Relaxed structures: P4/nmm LaSF(001) on I4mm BaSrTi2O6(110) [perovskite (100)]

2 cells of LaSF(001) on 1 of BaSrTi2O6(110), with [1-10] along [1-11]; the film is strained by −1.8% and −2.4% in the plane and +2.4% along its normal. The learned potential PET-MAD placed the film on the substrate, for up to three pairs of terminations. DFT then relaxed up to 6 Å on each side of the interface, with the rest of the substrate held and the rest of the film rigid, and the same atoms of each slab alone.

The interface (5 Ba, 12 F, 12 La, 30 O, 12 S, 5 Sr and 10 Ti atoms), relaxed in r2SCAN+rVV10:
86
Lattice="5.5915 0 0 -0.0288 5.5914 0 0 0 53.76" pbc="T T F"
O 2.719 0.034 7.2
Ba 2.768 2.816 7.189
O 5.54 2.867 7.2
Sr 0 0.008 7.474
Ti 2.793 0.007 9.097
O 4.146 1.434 9.108
O 1.347 1.451 9.124
Ti -0.013 2.805 9.097
O 1.335 4.23 9.14
O 4.117 4.235 9.122
O 2.752 0.059 11.127
Sr 2.778 2.807 11.15
O 5.513 2.838 11.127
Ba 5.572 0.024 11.154
O 1.331 1.457 13.083
O 4.134 1.45 13.078
Ti -0.013 2.795 13.083
O 1.324 4.246 13.088
O 4.112 4.253 13.083
Ti 2.768 5.59 13.083
O 2.739 0.049 15.055
Sr 5.584 0.007 15.055
Ba 2.758 2.819 15.055
O 5.528 2.852 15.055
O 1.331 1.457 17.027
O 4.134 1.45 17.032
Ti -0.013 2.795 17.027
O 1.324 4.246 17.022
O 4.112 4.253 17.027
Ti 2.768 5.59 17.027
Ba 5.568 0.024 18.998
O 2.747 0.056 18.998
Sr 2.774 2.803 18.998
O 5.521 2.845 18.998
O 1.338 1.482 20.961
O 4.148 1.48 20.959
Ti 5.552 2.745 20.954
O 1.344 4.269 20.969
O 4.115 4.272 20.967
Ti 2.741 5.539 20.955
O 2.752 0.067 22.934
O 5.535 2.892 22.937
Ba 2.747 2.795 22.977
Sr 5.531 5.554 23.032
Ti 5.545 2.7 24.832
Ti 2.736 5.505 24.833
O 1.306 1.479 24.902
O 4.176 1.482 24.904
O 1.343 4.305 24.905
O 4.119 4.312 24.904
S 2.748 0.17 27.394
S 5.53 2.962 27.391
La 5.543 0.171 28.093
La 2.733 2.967 28.13
F 1.343 1.56 29.762
F 4.14 1.56 29.766
F 1.326 4.358 29.765
F 4.129 4.359 29.761
La 2.748 0.164 31.389
La 5.53 2.959 31.389
S 5.544 0.165 32.255
S 2.734 2.96 32.255
S 2.748 0.164 34.366
S 5.529 2.96 34.366
La 5.543 0.164 35.234
La 2.733 2.959 35.234
F 1.343 1.562 36.858
F 4.138 1.562 36.859
F 1.328 4.358 36.859
F 4.124 4.358 36.858
La 2.748 0.165 38.483
La 5.529 2.961 38.483
S 5.544 0.165 39.35
S 2.734 2.96 39.35
S 2.748 0.164 41.461
S 5.529 2.96 41.461
La 5.545 0.162 42.328
La 2.735 2.958 42.328
F 1.349 1.56 43.963
F 4.141 1.558 43.968
F 1.331 4.354 43.968
F 4.13 4.356 43.963
La 2.752 0.164 45.615
La 5.534 2.96 45.615
S 5.549 0.168 46.555
S 2.739 2.963 46.555

The strained slab of P4/nmm LaSF(001) alone (12 F, 12 La and 12 S atoms), relaxed in r2SCAN+rVV10:
36
Lattice="5.5915 0 0 -0.0288 5.5914 0 0 0 33.6" pbc="T T F"
S 2.746 0.172 7.128
S 5.528 2.967 7.128
La 5.541 0.172 8.073
La 2.731 2.967 8.075
F 1.341 1.568 9.699
F 4.138 1.569 9.702
F 1.328 4.365 9.702
F 4.123 4.364 9.699
La 2.746 0.171 11.328
La 5.528 2.966 11.328
S 5.542 0.171 12.196
S 2.732 2.967 12.196
S 2.746 0.17 14.307
S 5.527 2.966 14.307
La 5.541 0.17 15.175
La 2.731 2.965 15.175
F 1.341 1.568 16.799
F 4.136 1.568 16.8
F 1.326 4.364 16.8
F 4.122 4.364 16.799
La 2.745 0.171 18.424
La 5.527 2.967 18.424
S 5.542 0.171 19.291
S 2.732 2.967 19.291
S 2.746 0.17 21.402
S 5.527 2.966 21.402
La 5.543 0.168 22.269
La 2.733 2.964 22.269
F 1.347 1.566 23.904
F 4.139 1.565 23.909
F 1.329 4.36 23.909
F 4.128 4.362 23.904
La 2.75 0.17 25.555
La 5.532 2.966 25.555
S 5.548 0.174 26.496
S 2.737 2.97 26.496

The interface (5 Ba, 12 F, 12 La, 30 O, 12 S, 5 Sr and 10 Ti atoms), relaxed in r2SCAN+rVV10:
86
Lattice="5.5915 0 0 -0.0288 5.5914 0 0 0 53.76" pbc="T T F"
O 1.266 4.208 6.847
O 4.052 1.434 6.853
O 1.283 1.476 6.859
O 4.03 4.243 6.865
Ti 2.86 0.03 6.966
Ti 0.057 2.826 6.963
Sr 2.8 2.828 8.687
O 2.732 0.042 8.824
Ba 5.584 0.033 8.766
O 5.501 2.837 8.823
Ti 2.846 0.019 10.817
O 1.295 1.448 10.807
O 4.104 1.436 10.79
Ti 0.034 2.813 10.816
O 1.292 4.233 10.805
O 4.089 4.255 10.796
O 2.739 0.049 12.762
Sr 5.584 0.007 12.762
Ba 2.758 2.819 12.762
O 5.528 2.852 12.762
O 1.331 1.457 14.733
O 4.134 1.45 14.739
Ti -0.013 2.795 14.733
O 1.324 4.246 14.728
O 4.112 4.253 14.733
Ti 2.768 5.59 14.733
Ba 5.568 0.024 16.705
O 2.747 0.056 16.705
Sr 2.774 2.803 16.705
O 5.521 2.845 16.705
O 1.331 1.457 18.677
O 4.134 1.45 18.672
Ti -0.013 2.795 18.677
O 1.324 4.246 18.682
O 4.112 4.253 18.677
Ti 2.768 5.59 18.677
O 2.739 0.045 20.633
Sr 5.582 0.013 20.62
Ba 2.757 2.822 20.621
O 5.532 2.851 20.633
O 1.341 1.446 22.628
O 4.145 1.438 22.619
O 1.335 4.234 22.634
O 4.124 4.243 22.627
Ti 2.789 0.017 22.674
Ti 5.568 2.811 22.673
Sr 2.769 2.814 24.348
Ba 5.568 0.027 24.511
O 2.758 0.062 24.586
O 5.515 2.834 24.586
S 2.735 2.87 27.45
S 5.547 0.072 27.609
La 2.751 0.073 28.39
La 5.532 2.868 28.388
F 1.357 1.483 30.015
F 4.13 1.482 30.011
F 1.342 4.255 30.011
F 4.116 4.256 30.015
La 5.546 0.074 31.646
La 2.736 2.87 31.663
S 2.751 0.074 32.508
S 5.532 2.87 32.508
S 5.546 0.074 34.618
S 2.736 2.869 34.618
La 2.75 0.073 35.486
La 5.531 2.869 35.486
F 1.345 1.472 37.111
F 4.141 1.471 37.111
F 1.331 4.267 37.111
F 4.126 4.267 37.111
La 5.546 0.074 38.736
La 2.736 2.87 38.736
S 2.751 0.074 39.603
S 5.532 2.87 39.603
S 5.546 0.074 41.714
S 2.736 2.869 41.714
La 2.752 0.071 42.58
La 5.533 2.867 42.58
F 1.348 1.468 44.22
F 4.147 1.47 44.216
F 1.337 4.265 44.216
F 4.129 4.264 44.22
La 5.551 0.074 45.867
La 2.74 2.869 45.867
S 2.756 0.077 46.807
S 5.538 2.873 46.807
